Relaxed structures from a DFT study of interstitial N at the coincidence interface of C54 TiSi2(001) with bcc Ta(110)

They can include metastable forms and reference structures, such as a clean host or a free molecule. Learned potentials proposed many of the starting structures, and made any amorphous part.

A periodic cell (NSi72Ta60Ti36), relaxed in r2SCAN with the first 33 atoms held:
169
Lattice="7.1153 4.1324 0 -7.2 12.3972 0 -0.6965 -0.1469 22.2986" pbc="T T T"
Ta 2.035 4.507 18.835
Ta 0.564 1.54 19.219
Ta -2.115 6.433 19.221
Ta 0.659 7.025 19.24
Ta 3.507 7.469 19.218
Ta -0.79 9.544 19.167
Ta -2.353 11.867 19.162
Ta -3.794 14.383 19.241
Ta -1.022 14.981 19.207
Ta -0.773 4.052 19.287
Ta 4.842 4.965 19.277
Ta -3.633 8.828 19.296
Ta 0.491 12.584 19.294
Ta 2.095 10.055 19.424
Ta -5.242 11.346 19.424
Si 4.44 3.232 21.324
Si -0.367 5.791 21.334
Si -2.848 10.268 21.32
Si -0.292 11.151 21.319
Si 2.057 1.671 21.457
Si -0.278 2.968 21.527
Ti 2.036 4.512 21.451
Si 4.355 6.055 21.519
Si -3.042 7.256 21.472
Si 2.013 7.353 21.452
Si -0.079 14.169 21.454
Ti -0.282 0.277 21.595
Ti -2.762 4.611 21.595
Ti -0.439 8.493 21.567
Ti -2.695 12.928 21.564
Ti -5.122 8.642 21.68
Si 1.973 9.988 21.915
Si -5.097 11.433 21.916
Si 3.976 3.99 1.296
Si 1.485 5.316 1.293
Ti -0.861 6.701 1.331
Ti -0.875 15.011 1.305
Ti 1.572 2.57 1.396
Si -0.775 3.959 1.381
Si 6.238 5.359 1.366
Ti 3.887 6.742 1.388
Si 1.531 8.109 1.368
Si -0.93 9.441 1.368
Si -0.803 12.269 1.35
Si -3.272 13.601 1.379
Si -3.208 8.121 1.482
Si 3.905 9.452 1.513
Ti -3.16 10.839 1.529
Ti 1.425 10.874 1.515
Si -5.636 12.264 1.518
Si 1.466 13.595 1.465
Ti -0.837 2.586 3.542
Ti 3.923 2.611 3.511
Si 1.576 4.001 3.505
Si 6.336 3.982 3.489
Si -0.89 5.318 3.531
Si 3.863 5.309 3.477
Ti 1.525 6.702 3.483
Si -0.821 8.115 3.514
Ti -0.857 10.865 3.526
Si -0.904 13.616 3.477
Si 1.522 1.225 3.587
Ti -3.214 6.712 3.595
Si 3.937 8.099 3.579
Si -3.247 9.45 3.634
Si 1.489 9.422 3.558
Ti -5.599 10.852 3.594
Si -3.21 12.278 3.583
Si 1.557 12.259 3.581
Ti 5.092 4.659 5.61
Si 2.732 6.03 5.618
Si 0.32 7.395 5.62
Si -6.864 11.578 5.64
Ti 0.313 12.936 5.636
Si -2.054 14.259 5.607
Si 0.384 1.923 5.708
Si 2.678 3.249 5.659
Si -2.074 3.255 5.7
Ti 0.336 4.632 5.673
Si -4.433 7.429 5.669
Ti 2.707 8.78 5.697
Si -4.369 10.196 5.721
Si 0.375 10.202 5.651
Si -2.083 11.52 5.709
Ti -4.45 12.915 5.701
Si -1.979 6.032 5.758
Ti -2.006 8.772 5.751
Si 5.165 3.216 7.636
Si 0.262 6.088 7.695
Si 0.315 14.348 7.682
Si 2.762 1.91 7.837
Ti 2.554 4.663 7.788
Si 5.094 5.998 7.782
Si 2.595 7.268 7.76
Ti -4.255 8.768 7.81
Ti 0.418 8.862 7.772
Si 2.782 10.266 7.775
Si 0.33 11.572 7.776
Ti 0.374 0.505 7.857
Si 0.217 3.241 7.896
Si -1.896 10.2 7.915
Si -4.431 11.539 7.872
Ti -2.036 12.94 7.859
Ti -2.148 4.6 7.958
Si -2.028 7.315 7.957
Si 3.994 3.824 9.551
Si -5.665 9.539 9.615
Si 2.868 8.794 9.699
Ti -0.893 14.957 9.849
Ti 1.438 2.311 9.949
Ti 3.861 6.498 9.923
Ti 0.854 7.108 9.872
Ti 1.561 10.969 9.934
Ti -3.108 11.059 9.979
Si 6.095 5.165 10.065
Si -1.531 6.126 10.119
Si -5.637 12.027 10.124
Si -0.653 12.33 10.077
Si -3.254 13.749 10.127
Si -0.886 3.781 10.184
Si -0.632 9.424 10.177
Si -3.521 8.576 10.377
Si 1.94 4.763 10.467
N 2.746 9.838 11.149
Ta 4.174 3.573 12.06
Ta -5.875 9.834 12.105
Ta -2.796 4.814 12.2
Ta -0.041 5.51 12.239
Ta -1.499 7.855 12.177
Ta 1.326 8.636 12.205
Ta -1.428 2.377 12.278
Ta -0.256 10.988 12.295
Ta -7.252 12.326 12.283
Ta -4.444 12.878 12.264
Ta -1.652 13.422 12.282
Ta 2.765 6.18 12.44
Ta 1.369 3.085 12.476
Ta -4.38 7.318 12.452
Ta -3.04 10.263 12.484
Ta 0.606 1.42 14.637
Ta -0.787 3.979 14.595
Ta 2.069 4.527 14.615
Ta 4.894 5.046 14.563
Ta -2.22 6.43 14.573
Ta 0.623 7.027 14.581
Ta 3.523 7.606 14.639
Ta -0.85 9.452 14.62
Ta -5.183 11.347 14.602
Ta -2.317 11.944 14.643
Ta 0.543 12.486 14.611
Ta -3.727 14.41 14.561
Ta -0.911 14.954 14.593
Ta -3.727 8.901 14.688
Ta 1.984 10.006 14.681
Ta -1.506 2.437 16.92
Ta 1.301 2.932 16.858
Ta 4.184 3.52 16.866
Ta -2.919 4.941 16.909
Ta -0.099 5.501 16.884
Ta 2.8 6.084 16.856
Ta -1.522 7.944 16.896
Ta 1.328 8.555 16.932
Ta -3.033 10.409 16.927
Ta -0.137 11.003 16.924
Ta -7.312 12.333 16.895
Ta -4.475 12.848 16.923
Ta -1.624 13.457 16.882
Ta -4.413 7.394 16.984
Ta -5.867 9.872 16.962

A periodic cell (NSi72Ta60Ti36), relaxed in r2SCAN with the first 33 atoms held:
169
Lattice="7.1153 4.1324 0 -7.2 12.3972 0 -0.6965 -0.1469 22.2986" pbc="T T T"
Ta 2.035 4.507 18.835
Ta 0.564 1.54 19.219
Ta -2.115 6.433 19.221
Ta 0.659 7.025 19.24
Ta 3.507 7.469 19.218
Ta -0.79 9.544 19.167
Ta -2.353 11.867 19.162
Ta -3.794 14.383 19.241
Ta -1.022 14.981 19.207
Ta -0.773 4.052 19.287
Ta 4.842 4.965 19.277
Ta -3.633 8.828 19.296
Ta 0.491 12.584 19.294
Ta 2.095 10.055 19.424
Ta -5.242 11.346 19.424
Si 4.44 3.232 21.324
Si -0.367 5.791 21.334
Si -2.848 10.268 21.32
Si -0.292 11.151 21.319
Si 2.057 1.671 21.457
Si -0.278 2.968 21.527
Ti 2.036 4.512 21.451
Si 4.355 6.055 21.519
Si -3.042 7.256 21.472
Si 2.013 7.353 21.452
Si -0.079 14.169 21.454
Ti -0.282 0.277 21.595
Ti -2.762 4.611 21.595
Ti -0.439 8.493 21.567
Ti -2.695 12.928 21.564
Ti -5.122 8.642 21.68
Si 1.973 9.988 21.915
Si -5.097 11.433 21.916
Si 3.965 3.981 1.3
Si 1.474 5.304 1.293
Ti -0.873 6.685 1.329
Si -0.816 12.256 1.347
Ti -0.887 14.999 1.31
Ti 1.561 2.557 1.397
Si -0.787 3.943 1.385
Si 6.224 5.345 1.369
Ti 3.876 6.728 1.388
Si 1.523 8.093 1.371
Si -0.943 9.426 1.357
Si -3.281 13.589 1.373
Si -3.22 8.101 1.483
Si 3.89 9.435 1.517
Ti -3.173 10.82 1.524
Ti 1.411 10.859 1.511
Si -5.649 12.248 1.517
Si 1.453 13.579 1.464
Ti 3.893 2.592 3.504
Si 1.554 3.985 3.507
Si 6.31 3.968 3.501
Si -0.91 5.303 3.535
Si 3.835 5.296 3.489
Ti 1.505 6.686 3.488
Si -0.847 8.096 3.507
Ti -0.879 10.845 3.511
Si -0.93 13.596 3.475
Si 1.49 1.207 3.586
Ti -0.86 2.569 3.55
Ti -3.237 6.696 3.603
Si 3.922 8.078 3.584
Si -3.274 9.434 3.627
Si 1.47 9.407 3.552
Ti -5.632 10.833 3.591
Si 1.533 12.239 3.588
Si -3.245 12.256 3.567
Ti 5.062 4.644 5.628
Si 2.712 6.027 5.636
Si 0.287 7.381 5.612
Si 0.338 10.171 5.639
Ti 0.271 12.907 5.644
Si -2.09 14.247 5.594
Si 0.356 1.892 5.72
Si 2.652 3.231 5.661
Ti 0.315 4.602 5.67
Si -4.476 7.383 5.687
Si 5.011 7.366 5.719
Ti -2.048 8.73 5.735
Ti 2.676 8.749 5.694
Si -4.41 10.152 5.716
Si -2.118 11.479 5.665
Ti -4.483 12.887 5.684
Si 0.215 15.664 5.66
Si -2.004 5.991 5.761
Si 5.116 3.176 7.653
Si 0.276 6.067 7.66
Si 0.276 14.291 7.727
Si 2.726 1.877 7.819
Ti 2.547 4.652 7.796
Si 5.055 5.982 7.802
Si 2.571 7.318 7.835
Ti -4.335 8.732 7.834
Ti 0.34 8.834 7.756
Si -2.002 10.19 7.832
Si 2.754 10.187 7.769
Si -4.539 11.497 7.832
Si 0.237 11.538 7.77
Ti -2.15 12.895 7.79
Ti 0.326 0.466 7.878
Si 0.205 3.219 7.917
Ti -2.139 4.604 7.998
Si -2.027 7.302 8.009
Si 3.961 3.797 9.578
Si 2.844 8.798 9.843
Si -5.722 9.4 9.763
Ti 1.486 10.902 9.83
Ti 0.738 7.072 9.867
Ti -3.296 10.956 9.905
Ti -0.911 14.921 9.883
Ti 1.46 2.252 9.955
Ti 3.83 6.497 9.959
Si -0.963 12.268 9.95
Si 6.055 5.166 10.093
Si -3.14 8.369 10.125
Si -3.219 13.683 10.12
Si -0.841 3.8 10.216
Si -0.677 9.473 10.224
Si -5.7 11.954 10.181
Si -1.811 6.166 10.278
Si 1.867 4.744 10.439
N 1.395 12.302 11.221
Ta 4.158 3.553 12.088
Ta -2.879 4.801 12.203
Ta -0.08 5.501 12.241
Ta -1.393 7.907 12.241
Ta 1.373 8.614 12.157
Ta -1.478 2.397 12.3
Ta -4.182 7.317 12.342
Ta -5.783 9.954 12.278
Ta -0.07 11.114 12.257
Ta -7.276 12.38 12.318
Ta -4.431 12.895 12.278
Ta -1.598 13.476 12.286
Ta 2.73 6.104 12.449
Ta -2.912 10.319 12.382
Ta 1.33 3.07 12.461
Ta -0.792 3.974 14.616
Ta 2.065 4.513 14.617
Ta 4.885 5.045 14.578
Ta -2.198 6.439 14.593
Ta 0.635 7.052 14.573
Ta 3.515 7.608 14.62
Ta -3.672 8.923 14.621
Ta -0.791 9.494 14.613
Ta 2.03 10.047 14.604
Ta -2.267 11.958 14.603
Ta -3.71 14.409 14.573
Ta -0.877 14.974 14.621
Ta 0.614 1.435 14.654
Ta -5.126 11.397 14.655
Ta 0.605 12.521 14.667
Ta 2.798 6.092 16.849
Ta -1.509 2.441 16.927
Ta 1.301 2.937 16.865
Ta 4.185 3.519 16.873
Ta -2.915 4.946 16.91
Ta -0.102 5.513 16.883
Ta -1.498 7.961 16.889
Ta 1.343 8.577 16.917
Ta -2.997 10.415 16.912
Ta -0.108 11.007 16.921
Ta -7.307 12.339 16.911
Ta -4.46 12.855 16.939
Ta -1.606 13.457 16.886
Ta -4.385 7.406 16.953
Ta -5.833 9.885 16.98

A slab (NSi72Ta60Ti36), relaxed in r2SCAN with the first 33 atoms held:
169
Lattice="7.1153 4.1324 0 -7.2 12.3972 0 0 0 33.49" pbc="T T F"
Ta 2.035 4.507 12.971
Ta -0.79 9.544 13.303
Ta -2.353 11.867 13.297
Ta -1.022 14.981 13.343
Ta 0.564 1.54 13.354
Ta 3.406 1.986 13.377
Ta -0.773 4.052 13.422
Ta 4.842 4.965 13.412
Ta -2.115 6.433 13.356
Ta 0.659 7.025 13.376
Ta 3.507 7.469 13.354
Ta -3.633 8.828 13.431
Ta 0.491 12.584 13.43
Ta 2.095 10.055 13.56
Ta -5.242 11.346 13.56
Si 4.44 3.232 15.46
Si -0.367 5.791 15.47
Si -2.848 10.268 15.456
Si -0.292 11.151 15.455
Si 2.057 1.671 15.593
Ti 2.036 4.512 15.587
Si -3.042 7.256 15.608
Si 2.013 7.353 15.588
Si -0.079 14.169 15.589
Si -0.278 2.968 15.663
Ti 6.833 4.409 15.73
Si 4.355 6.055 15.655
Ti -0.439 8.493 15.702
Ti 4.353 8.743 15.731
Ti -2.695 12.928 15.699
Ti 1.993 12.774 15.815
Si 1.973 9.988 16.05
Si -5.097 11.433 16.051
N 0.598 7.01 6.238
Ta -0.231 5.173 6.43
Ta 1.346 2.87 6.493
Ta 4.169 3.533 6.482
Ta 2.623 6.07 6.527
Ta 5.574 6.516 6.49
Ta -1.426 7.929 6.549
Ta 1.442 8.835 6.455
Ta 4.163 9.1 6.486
Ta -3.005 10.422 6.511
Ta -0.184 11.081 6.527
Ta 2.721 11.613 6.507
Ta -4.439 12.87 6.533
Ta -1.594 13.476 6.533
Ta 1.258 14.034 6.542
Ta -0.174 16.435 6.517
Ta 0.592 1.433 8.739
Ta 3.454 2.01 8.72
Ta 1.996 4.482 8.669
Ta 4.841 5.048 8.683
Ta -2.216 6.438 8.74
Ta 0.606 7.012 8.66
Ta 3.436 7.57 8.711
Ta -3.661 8.922 8.745
Ta -0.802 9.504 8.734
Ta -2.302 11.933 8.748
Ta -0.86 3.891 8.756
Ta 2.062 10.115 8.81
Ta -5.155 11.375 8.783
Ta 0.572 12.525 8.787
Ta -0.905 14.967 8.76
Ta 1.274 2.924 10.996
Ta 4.156 3.529 11.011
Ta -0.097 5.492 11.011
Ta 2.753 6.095 10.976
Ta 5.573 6.564 11.048
Ta -1.502 7.943 11.027
Ta 4.182 9.071 11.05
Ta -1.604 13.463 11.042
Ta 6.996 4.077 11.054
Ta 1.332 8.554 11.066
Ta -3.006 10.411 11.06
Ta -0.117 10.996 11.063
Ta 2.725 11.543 11.107
Ta -4.469 12.852 11.074
Ta 1.27 14.02 11.119
Si 3.285 3.851 17.742
Si 0.791 5.179 17.743
Ti 0.881 2.434 17.832
Si -1.465 3.817 17.814
Si 5.543 5.213 17.807
Ti -1.558 6.552 17.764
Ti 3.196 6.596 17.83
Si 0.838 7.955 17.815
Si -1.628 9.284 17.809
Si -1.503 12.127 17.796
Si -3.969 13.463 17.815
Ti -1.57 14.868 17.752
Si -3.899 7.97 17.906
Si -6.333 12.123 17.946
Si 0.768 13.448 17.896
Si 3.203 9.301 17.95
Ti -3.856 10.692 17.954
Ti 0.725 10.724 17.951
Si 5.645 3.849 19.942
Si 3.173 5.168 19.948
Si -1.501 7.95 19.949
Si -1.617 13.471 19.932
Si 0.833 1.084 20.006
Ti 3.228 2.47 19.956
Si 0.89 3.865 19.956
Si -1.582 5.17 19.96
Ti 0.84 6.559 19.962
Ti 5.587 6.581 19.976
Si 3.247 7.952 20.019
Si -3.961 9.303 20.042
Si 0.791 9.275 20.001
Ti -1.561 10.709 19.969
Ti 3.195 10.705 20.023
Si -3.913 12.138 20.003
Si 0.839 12.113 20.023
Ti 0.81 14.841 20.015
Si -0.299 1.787 22.099
Si 2.006 3.154 22.115
Ti -0.34 4.525 22.121
Ti 4.419 4.516 22.09
Si -2.669 5.899 22.139
Si 2.075 5.907 22.129
Si -0.387 7.233 22.126
Si 4.369 7.247 22.142
Ti -2.722 8.623 22.13
Ti 2.008 8.632 22.133
Si -5.082 10.039 22.13
Si -0.346 10.018 22.102
Si -2.792 11.385 22.107
Si 1.959 11.402 22.102
Ti -5.15 12.782 22.118
Ti -0.396 12.786 22.095
Si -2.741 14.175 22.084
Si -0.445 15.509 22.087
Si -0.322 3.122 24.247
Si 4.374 3.111 24.221
Ti 6.819 4.483 24.204
Si -2.928 7.253 24.248
Si 2.056 10.09 24.223
Si -0.388 11.396 24.215
Ti -2.753 12.787 24.245
Ti 1.996 12.782 24.245
Si -0.327 14.168 24.23
Si 2.084 1.778 24.251
Ti 2.026 4.543 24.344
Si -0.263 5.913 24.261
Si 4.471 5.871 24.253
Si 2.001 7.249 24.293
Ti 4.363 8.621 24.344
Ti -0.29 8.675 24.261
Si -2.696 10.008 24.279
Si -5.156 11.385 24.274
Si -1.831 6.255 26.087
Si -1.454 3.495 26.348
Si 2.458 8.848 26.268
Si -1.45 12.044 26.311
Ti -1.6 14.763 26.338
Ti 0.824 2.343 26.404
Si 3.312 3.681 26.448
Si 5.624 5.032 26.373
Ti 3.288 6.414 26.407
Ti 0.504 7.132 26.401
Si -1.584 9.448 26.423
Ti -3.898 10.704 26.391
Ti 0.795 10.739 26.374
Si -6.339 12.019 26.384
Si -4.053 13.466 26.356
Si 0.788 13.491 26.41
Si -4.216 8.126 26.622
Si 1.324 4.761 27.009

A slab (NSi72Ta60Ti36), relaxed in r2SCAN with the first 33 atoms held:
169
Lattice="7.1153 4.1324 0 -7.2 12.3972 0 0 0 33.49" pbc="T T F"
Ta 2.035 4.507 12.971
Ta -0.79 9.544 13.303
Ta -2.353 11.867 13.297
Ta -1.022 14.981 13.343
Ta 0.564 1.54 13.354
Ta 3.406 1.986 13.377
Ta -0.773 4.052 13.422
Ta 4.842 4.965 13.412
Ta -2.115 6.433 13.356
Ta 0.659 7.025 13.376
Ta 3.507 7.469 13.354
Ta -3.633 8.828 13.431
Ta 0.491 12.584 13.43
Ta 2.095 10.055 13.56
Ta -5.242 11.346 13.56
Si 4.44 3.232 15.46
Si -0.367 5.791 15.47
Si -2.848 10.268 15.456
Si -0.292 11.151 15.455
Si 2.057 1.671 15.593
Ti 2.036 4.512 15.587
Si -3.042 7.256 15.608
Si 2.013 7.353 15.588
Si -0.079 14.169 15.589
Si -0.278 2.968 15.663
Ti 6.833 4.409 15.73
Si 4.355 6.055 15.655
Ti -0.439 8.493 15.702
Ti 4.353 8.743 15.731
Ti -2.695 12.928 15.699
Ti 1.993 12.774 15.815
Si 1.973 9.988 16.05
Si -5.097 11.433 16.051
N 4.178 7.242 5.517
Ta -1.295 2.347 6.373
Ta 2.831 6.074 6.426
Ta 4.157 9.007 6.444
Ta 1.486 3.036 6.468
Ta 4.256 3.518 6.512
Ta -0.096 5.511 6.506
Ta -1.612 7.938 6.534
Ta 1.173 8.555 6.548
Ta -0.157 10.995 6.55
Ta 2.661 11.54 6.524
Ta -4.418 12.878 6.524
Ta -1.575 13.427 6.539
Ta -0.084 16.343 6.49
Ta -2.988 10.425 6.552
Ta 1.305 13.964 6.551
Ta 0.638 1.467 8.673
Ta -0.805 3.956 8.658
Ta 2.058 4.519 8.681
Ta 4.915 5.071 8.669
Ta 0.594 7.002 8.716
Ta 3.462 7.553 8.749
Ta -3.726 14.411 8.72
Ta -2.243 6.441 8.752
Ta -3.702 8.901 8.783
Ta -0.845 9.466 8.76
Ta 2.011 10.033 8.758
Ta -5.149 11.372 8.777
Ta -2.303 11.931 8.77
Ta 0.561 12.487 8.797
Ta -0.882 14.954 8.755
Ta 1.281 2.937 10.983
Ta 4.169 3.539 11.009
Ta 7.004 4.086 11.04
Ta -0.1 5.484 11.007
Ta 2.791 6.092 10.983
Ta 5.6 6.578 11.023
Ta 4.185 9.06 11.043
Ta -1.603 13.47 11.042
Ta -1.544 7.936 11.054
Ta 1.326 8.553 11.074
Ta -3.014 10.415 11.067
Ta -0.13 10.992 11.079
Ta 2.703 11.516 11.115
Ta -4.467 12.861 11.075
Ta 1.274 14.013 11.113
Si 3.285 3.851 17.742
Si 0.791 5.179 17.743
Ti 0.881 2.434 17.833
Si -1.465 3.817 17.815
Si 5.544 5.213 17.808
Ti -1.559 6.552 17.763
Ti 3.196 6.596 17.83
Si 0.838 7.955 17.815
Si -1.628 9.284 17.809
Si -1.503 12.128 17.796
Si -3.969 13.463 17.815
Ti -1.57 14.868 17.751
Si -3.9 7.97 17.905
Si -6.333 12.124 17.946
Si 0.768 13.449 17.896
Si 3.203 9.302 17.951
Ti -3.855 10.693 17.954
Ti 0.724 10.724 17.951
Si 5.645 3.849 19.942
Si 3.173 5.168 19.947
Si -1.501 7.951 19.948
Si -1.616 13.471 19.931
Si 0.833 1.084 20.007
Ti 3.228 2.47 19.956
Si 0.89 3.865 19.956
Si -1.582 5.171 19.96
Ti 0.84 6.559 19.962
Ti 5.587 6.581 19.977
Si 3.246 7.952 20.02
Si -3.962 9.303 20.042
Si 0.791 9.276 20.001
Ti -1.561 10.709 19.968
Ti 3.195 10.705 20.023
Si -3.913 12.139 20.003
Si 0.839 12.113 20.022
Ti 0.81 14.842 20.015
Si -0.3 1.787 22.099
Si 2.005 3.153 22.116
Ti -0.341 4.526 22.122
Ti 4.419 4.517 22.09
Si -2.67 5.899 22.139
Si 2.075 5.907 22.129
Si -0.387 7.232 22.126
Si 4.369 7.247 22.142
Ti -2.722 8.623 22.13
Ti 2.007 8.632 22.133
Si -5.082 10.037 22.13
Si -0.346 10.018 22.102
Si -2.792 11.384 22.106
Si 1.958 11.402 22.102
Ti -5.151 12.782 22.118
Ti -0.397 12.786 22.095
Si -2.741 14.175 22.083
Si -0.445 15.509 22.087
Si -0.321 3.123 24.247
Si 4.374 3.111 24.221
Ti 6.819 4.483 24.203
Si -2.93 7.253 24.247
Si 2.054 10.09 24.223
Si -0.391 11.396 24.216
Ti -2.754 12.787 24.243
Ti 1.995 12.781 24.245
Si -0.328 14.168 24.23
Si 2.085 1.777 24.252
Ti 2.026 4.542 24.343
Si -0.264 5.913 24.262
Si 4.471 5.871 24.254
Si 2 7.25 24.294
Ti 4.363 8.622 24.345
Ti -0.291 8.674 24.261
Si -2.698 10.008 24.278
Si -5.157 11.384 24.273
Si -1.835 6.256 26.088
Si -1.454 3.492 26.349
Si 2.458 8.848 26.268
Si -1.457 12.043 26.312
Ti -1.601 14.762 26.34
Ti 0.824 2.341 26.405
Si 3.312 3.682 26.447
Si 5.624 5.03 26.375
Ti 3.286 6.415 26.407
Ti 0.502 7.133 26.402
Si -1.588 9.446 26.421
Ti -3.901 10.701 26.391
Ti 0.789 10.736 26.376
Si -6.341 12.017 26.383
Si -4.05 13.463 26.356
Si 0.786 13.489 26.408
Si -4.218 8.12 26.621
Si 1.322 4.761 27.004

A slab (NSi72Ta60Ti36), relaxed in r2SCAN with the first 33 atoms held:
169
Lattice="7.1153 4.1324 0 -7.2 12.3972 0 0 0 33.49" pbc="T T F"
Ta 2.035 4.507 12.971
Ta -0.79 9.544 13.303
Ta -2.353 11.867 13.297
Ta -1.022 14.981 13.343
Ta 0.564 1.54 13.354
Ta 3.406 1.986 13.377
Ta -0.773 4.052 13.422
Ta 4.842 4.965 13.412
Ta -2.115 6.433 13.356
Ta 0.659 7.025 13.376
Ta 3.507 7.469 13.354
Ta -3.633 8.828 13.431
Ta 0.491 12.584 13.43
Ta 2.095 10.055 13.56
Ta -5.242 11.346 13.56
Si 4.44 3.232 15.46
Si -0.367 5.791 15.47
Si -2.848 10.268 15.456
Si -0.292 11.151 15.455
Si 2.057 1.671 15.593
Ti 2.036 4.512 15.587
Si -3.042 7.256 15.608
Si 2.013 7.353 15.588
Si -0.079 14.169 15.589
Si -0.278 2.968 15.663
Ti 6.833 4.409 15.73
Si 4.355 6.055 15.655
Ti -0.439 8.493 15.702
Ti 4.353 8.743 15.731
Ti -2.695 12.928 15.699
Ti 1.993 12.774 15.815
Si 1.973 9.988 16.05
Si -5.097 11.433 16.051
Ta 1.314 2.972 6.508
Ta 4.163 3.527 6.512
Ta -0.099 5.486 6.513
Ta 2.75 6.041 6.508
Ta 5.59 6.573 6.518
Ta -1.557 7.955 6.532
Ta 1.312 8.522 6.531
Ta 4.16 9.089 6.517
Ta -2.995 10.424 6.543
Ta -0.142 10.983 6.543
Ta 2.704 11.539 6.54
Ta -4.448 12.887 6.529
Ta -1.579 13.453 6.53
Ta 1.275 14.001 6.538
Ta -0.18 16.454 6.515
Ta 0.605 1.456 8.72
Ta -0.818 3.963 8.709
Ta 2.033 4.506 8.686
Ta 4.882 5.051 8.708
Ta -2.239 6.445 8.746
Ta 0.606 7.007 8.72
Ta 3.459 7.557 8.721
Ta -0.834 9.474 8.749
Ta -2.303 11.934 8.747
Ta -3.742 14.402 8.718
Ta -0.898 14.964 8.743
Ta -3.698 8.911 8.771
Ta 2.022 10.036 8.766
Ta -5.159 11.373 8.764
Ta 0.561 12.497 8.77
Ta 1.278 2.923 10.995
Ta 4.162 3.523 11.012
Ta 6.998 4.078 11.043
Ta -0.098 5.489 11.017
Ta 2.787 6.09 10.994
Ta 5.591 6.574 11.049
Ta -1.533 7.944 11.042
Ta 4.183 9.068 11.048
Ta -1.605 13.463 11.036
Ta 1.333 8.558 11.07
Ta -3.012 10.414 11.061
Ta -0.126 10.994 11.063
Ta 2.705 11.528 11.11
Ta -4.469 12.851 11.068
Ta 1.272 14.013 11.108
Si 3.286 3.85 17.743
Si 0.79 5.176 17.742
Ti 0.88 2.432 17.836
Si -1.467 3.813 17.818
Si 5.54 5.211 17.812
Ti -1.56 6.551 17.762
Ti 3.195 6.593 17.828
Si 0.839 7.953 17.814
Si -1.628 9.284 17.801
Si -1.502 12.133 17.795
Si -3.968 13.465 17.817
Ti -1.567 14.869 17.754
Si -3.903 7.97 17.905
Si 3.203 9.297 17.949
Si -6.329 12.127 17.95
Si 0.77 13.452 17.899
Ti -3.853 10.695 17.952
Ti 0.725 10.724 17.951
Si 3.173 5.168 19.946
Si -1.503 7.951 19.941
Si -1.615 13.471 19.938
Si 0.832 1.083 20.02
Ti 3.231 2.47 19.961
Si 5.65 3.847 19.95
Si 0.892 3.861 19.963
Si -1.582 5.168 19.958
Ti 0.838 6.556 19.958
Ti 5.591 6.577 19.986
Si 3.242 7.949 20.018
Si -3.961 9.304 20.034
Si 0.786 9.272 19.996
Ti -1.561 10.709 19.953
Ti 3.191 10.704 20.018
Si -3.913 12.143 20
Si 0.836 12.117 20.025
Ti 0.807 14.847 20.021
Si -0.297 1.775 22.132
Si 1.999 3.139 22.126
Ti -0.348 4.516 22.122
Ti 4.413 4.516 22.09
Si -2.676 5.883 22.128
Si 2.06 5.896 22.13
Si -0.395 7.229 22.112
Si 4.362 7.244 22.132
Ti -2.723 8.614 22.117
Ti 1.994 8.629 22.132
Si -5.085 10.03 22.118
Si -0.348 10.037 22.098
Si -2.774 11.379 22.092
Si 1.958 11.392 22.101
Ti -5.133 12.784 22.126
Ti -0.39 12.792 22.11
Si -2.73 14.191 22.086
Si -0.44 15.527 22.117
Si 4.389 3.123 24.232
Si 4.429 5.877 24.235
Si -2.941 7.234 24.235
Ti -0.296 8.673 24.238
Si -2.677 10.002 24.23
Si 2.02 10.101 24.237
Si -0.406 11.412 24.227
Ti -2.736 12.795 24.215
Ti 2.007 12.774 24.232
Si 2.12 1.764 24.28
Si -0.351 3.133 24.268
Ti 2 4.53 24.348
Ti 6.849 4.485 24.283
Si -0.302 5.903 24.253
Si 1.974 7.248 24.283
Ti 4.326 8.611 24.337
Si -5.071 11.356 24.254
Si -0.289 14.175 24.259
Si -1.899 6.205 26.111
Si 5.487 5.149 26.33
Si 2.398 8.87 26.279
Si -1.442 12.312 26.348
Ti 0.806 2.316 26.397
Si -1.472 3.55 26.369
Si 3.338 3.713 26.449
Ti 3.234 6.446 26.396
Ti 0.448 7.1 26.364
Si -1.611 9.215 26.402
Ti -3.73 10.675 26.376
Ti 0.653 10.728 26.409
Si -6.072 11.929 26.388
Si -3.946 13.484 26.401
Si 0.853 13.485 26.445
Ti -1.515 14.892 26.355
Si -4.074 8.004 26.526
Si 1.329 4.737 27
N -1.509 10.786 27.186
